Relaxed surfaces of TiZrY3Sn3 (P-6c2)

Miller indices refer to the conventional cell with roughly a = 8.8 Å, c = 6.0 Å. A slab's termination, or an adsorbate's site, needn't be the most stable one. Unless it was free, the lattice is the bulk crystal's, which may come from another functional.

A (10-10) slab (12 Sn, 4 Ti, 12 Y and 4 Zr atoms, net moment 13.8 μB), relaxed in r2SCAN with the first 12 atoms held:
32
Lattice="6.0901 0 0 0 8.7607 0 0 0 28.6488" pbc="T T F"
Y 4.568 3.313 11.525
Y 1.523 5.448 11.525
Sn 4.568 0.876 13.412
Y 1.523 2.237 13.388
Y 4.568 6.523 13.388
Sn 1.523 7.884 13.412
Y 4.568 3.305 15.237
Y 1.523 5.456 15.237
Ti 0 0 15.912
Ti 3.045 0 15.912
Sn 1.523 2.604 16.404
Sn 4.568 6.157 16.404
Y 1.523 1.237 7.764
Y 4.568 7.524 7.764
Sn 4.568 1.789 8.472
Sn 1.523 6.972 8.472
Ti 0 4.38 8.676
Ti 3.045 4.38 8.676
Sn 1.523 2.625 10.435
Sn 4.568 6.135 10.435
Zr 0 0 10.775
Zr 3.045 0 10.775
Sn 4.568 1.722 17.937
Sn 1.523 7.039 17.937
Zr 0 4.38 18.455
Zr 3.045 4.38 18.455
Y 1.523 1.068 19.067
Y 4.568 7.693 19.067
Sn 1.523 3.391 20.935
Sn 4.568 5.37 20.935
Y 4.568 2.291 20.965
Y 1.523 6.47 20.965

A (10-10) slab (12 Sn, 4 Ti, 12 Y and 4 Zr atoms, net moment 14.2 μB), relaxed in r2SCAN with the first 12 atoms held:
32
Lattice="6.0901 0 0 0 8.7607 0 0 0 28.6111" pbc="T T F"
Sn 1.523 2.653 12.184
Sn 4.568 6.108 12.184
Zr 0 0 12.703
Zr 3.045 0 12.703
Y 4.568 3.313 13.374
Y 1.523 5.448 13.374
Y 1.523 2.237 15.237
Y 4.568 6.523 15.237
Sn 4.568 0.876 15.261
Sn 1.523 7.884 15.261
Y 4.568 3.305 17.086
Y 1.523 5.456 17.086
Y 4.568 2.354 7.67
Y 1.523 6.407 7.67
Sn 1.523 3.411 7.758
Sn 4.568 5.35 7.758
Y 1.523 1.068 9.548
Y 4.568 7.693 9.548
Ti 0 4.38 10.184
Ti 3.045 4.38 10.184
Sn 4.568 1.785 10.647
Sn 1.523 6.976 10.647
Ti 0 0 17.825
Ti 3.045 0 17.825
Sn 1.523 2.591 18.17
Sn 4.568 6.169 18.17
Sn 4.568 1.72 20.044
Sn 1.523 7.041 20.044
Zr 0 4.38 20.099
Zr 3.045 4.38 20.099
Y 1.523 1.24 20.838
Y 4.568 7.521 20.838

A (0001) slab (24 Sn, 8 Ti, 24 Y and 8 Zr atoms, net moment 22.8 μB), relaxed in r2SCAN:
64
Lattice="8.7607 0 0 0 15.174 0 0 0 27.4803" pbc="T T F"
Zr 8.729 10.101 7.898
Ti 8.748 5.06 8.134
Sn 0.98 7.574 9.069
Sn 6.123 10.585 9.094
Sn 1.681 12.173 9.065
Y 7.622 1.91 9.22
Sn 1.681 3.033 9.157
Sn 6.161 4.595 9.153
Y 2.188 15.171 9.201
Y 3.273 5.623 9.257
Y 6.677 7.574 9.276
Y 3.279 9.572 9.286
Y 7.586 13.289 9.266
Sn 5.223 15.153 9.296
Zr 4.374 2.561 10.562
Ti 4.366 12.598 10.649
Zr 0.008 10.09 10.748
Ti 8.755 5.084 10.811
Y 6.621 0.011 12.239
Y 1.072 1.859 12.209
Sn 7.031 3.045 12.235
Sn 2.603 4.571 12.249
Y 5.449 5.712 12.21
Y 2.226 7.582 12.215
Y 5.477 9.47 12.198
Sn 6.998 12.167 12.239
Y 1.09 13.301 12.185
Sn 3.508 15.157 12.167
Sn 7.878 7.549 12.285
Sn 2.664 10.619 12.254
Zr 4.367 2.526 13.724
Ti 4.382 12.644 13.656
Ti 8.759 5.057 13.824
Zr 0.013 10.113 13.757
Sn 1.716 3.032 15.226
Sn 6.143 4.58 15.241
Y 6.52 7.598 15.242
Sn 6.11 10.632 15.245
Sn 1.777 12.158 15.231
Sn 5.263 15.136 15.195
Y 7.665 1.883 15.282
Y 3.29 5.714 15.296
Sn 0.873 7.57 15.313
Y 3.308 9.446 15.271
Y 7.693 13.299 15.27
Y 2.154 15.169 15.265
Zr 4.372 2.503 16.732
Ti 4.386 12.671 16.669
Ti 0.015 5.011 16.831
Zr 0.007 10.148 16.918
Y 1.101 1.985 18.194
Y 5.555 5.702 18.214
Sn 7.919 7.566 18.184
Y 1.107 13.21 18.223
Y 6.464 15.161 18.204
Y 2.192 7.584 18.279
Y 5.519 9.497 18.261
Sn 2.699 10.62 18.323
Sn 6.981 12.182 18.328
Sn 7.018 2.998 18.387
Sn 2.699 4.586 18.415
Sn 3.4 15.161 18.412
Ti 4.393 12.647 19.347
Zr 4.412 2.513 19.583

A (11-22) slab (30 Sn, 10 Ti, 30 Y and 10 Zr atoms, net moment 33.1 μB), relaxed in r2SCAN:
80
Lattice="10.6696 0 0 0 15.174 0 0 0 26.801" pbc="T T F"
Sn 0.537 7.626 7.726
Y 5.407 9.523 7.94
Y 5.47 5.606 7.95
Sn 10.055 12.183 8.078
Sn 9.97 3.012 8.17
Y 9.743 0.015 8.421
Zr 1.632 4.929 8.415
Sn 4.05 3.011 8.503
Zr 7.086 12.538 8.472
Y 4.45 15.149 8.459
Ti 1.651 10.238 8.59
Sn 3.995 12.104 8.552
Ti 7.127 2.679 8.68
Y 8.938 5.76 9.035
Sn 3.286 7.581 8.969
Y 8.945 9.463 9.007
Sn 7.161 0.017 10.031
Y 1.706 1.886 10.184
Y 1.692 13.267 10.18
Sn 6.592 4.591 10.736
Sn 6.538 10.571 10.709
Ti 8.801 2.508 10.948
Zr 3.478 5.055 10.872
Y 0.794 7.587 10.944
Y 6.2 7.589 10.89
Ti 3.488 10.094 10.888
Zr 8.79 12.672 10.917
Sn 0.417 4.532 11.186
Sn 0.456 10.614 11.214
Y 5.214 1.881 11.498
Y 5.207 13.284 11.499
Sn 10.435 0.043 11.64
Sn 3.633 7.613 12.627
Y 8.814 5.737 12.79
Y 8.795 9.43 12.773
Sn 2.882 3.019 13.132
Sn 2.924 12.121 13.108
Y 2.586 0.001 13.408
Y 7.843 0.001 13.393
Ti 10.549 2.523 13.401
Zr 5.214 5.06 13.401
Ti 5.214 10.118 13.401
Zr 10.549 12.673 13.401
Sn 7.547 3.019 13.669
Sn 7.505 12.121 13.693
Y 1.614 5.737 14.011
Y 1.633 9.43 14.028
Sn 6.795 7.613 14.174
Sn 10.663 0.043 15.161
Y 5.214 1.881 15.303
Y 5.222 13.284 15.302
Sn 10.011 4.532 15.615
Sn 9.972 10.614 15.587
Ti 1.628 2.508 15.853
Zr 6.951 5.055 15.929
Y 4.229 7.589 15.911
Y 9.635 7.587 15.857
Ti 6.941 10.094 15.913
Zr 1.639 12.672 15.884
Sn 3.837 4.591 16.065
Sn 3.89 10.571 16.092
Y 8.723 1.886 16.617
Y 8.737 13.267 16.621
Sn 3.268 0.017 16.77
Y 1.49 5.76 17.766
Sn 7.143 7.581 17.832
Y 1.484 9.463 17.794
Ti 3.302 2.679 18.121
Ti 8.778 10.238 18.211
Sn 6.434 12.104 18.25
Sn 6.379 3.011 18.298
Zr 3.342 12.538 18.329
Y 5.979 15.149 18.342
Y 0.686 0.015 18.38
Zr 8.796 4.929 18.386
Sn 0.459 3.012 18.631
Sn 0.374 12.183 18.723
Y 4.959 5.606 18.851
Y 5.022 9.523 18.861
Sn 9.892 7.626 19.075

A (10-11) slab (18 Sn, 6 Ti, 18 Y and 6 Zr atoms, net moment 20.4 μB), relaxed in r2SCAN with the first 18 atoms held:
48
Lattice="8.7607 0 0 4.3804 9.729 0 0 0 29.5991" pbc="T T F"
Y 9.836 5.226 12.399
Y 3.313 0.298 12.45
Sn 6.984 4.316 13.13
Zr 8.761 1.774 13.218
Sn 5.257 8.556 13.631
Y 10.904 8.574 13.617
Ti 4.38 5.652 14.009
Sn 2.653 3.132 14.08
Y 5.448 2.204 14.825
Y 7.685 7.132 14.774
Sn 10.537 6.222 15.504
Zr 8.761 3.68 15.593
Sn 7.884 0.733 16.006
Y 2.237 0.751 15.991
Ti 4.38 7.559 16.384
Sn 6.108 5.039 16.454
Y 9.836 9.038 17.149
Y 3.313 4.11 17.2
Y 1.241 1.452 7.811
Sn 7.157 0.497 8.269
Zr 4.431 7.678 8.583
Sn 5.203 4.72 8.884
Y 2.218 4.821 8.919
Sn 7.051 9.019 9.28
Ti 4.409 1.895 9.382
Y 7.647 3.222 9.917
Y 9.92 8.262 10.022
Sn 1.761 2.464 10.78
Zr 4.409 9.585 10.867
Y 6.613 6.636 11.159
Sn 3.489 6.653 11.284
Ti 4.377 3.731 11.647
Sn 6.124 1.233 11.743
Sn 6.981 8.133 17.886
Zr 8.757 5.623 17.973
Sn 9.651 2.649 18.311
Y 6.525 2.69 18.454
Ti 4.373 9.463 18.698
Sn 11.417 6.92 18.824
Y 3.281 1.145 19.549
Y 5.479 6.052 19.665
Sn 6.167 0.278 20.268
Zr 8.725 7.485 20.411
Y 2.208 4.528 20.683
Ti 8.755 1.577 20.822
Sn 7.943 4.536 20.772
Sn 6.022 8.87 21.198
Y 12.005 7.919 21.795
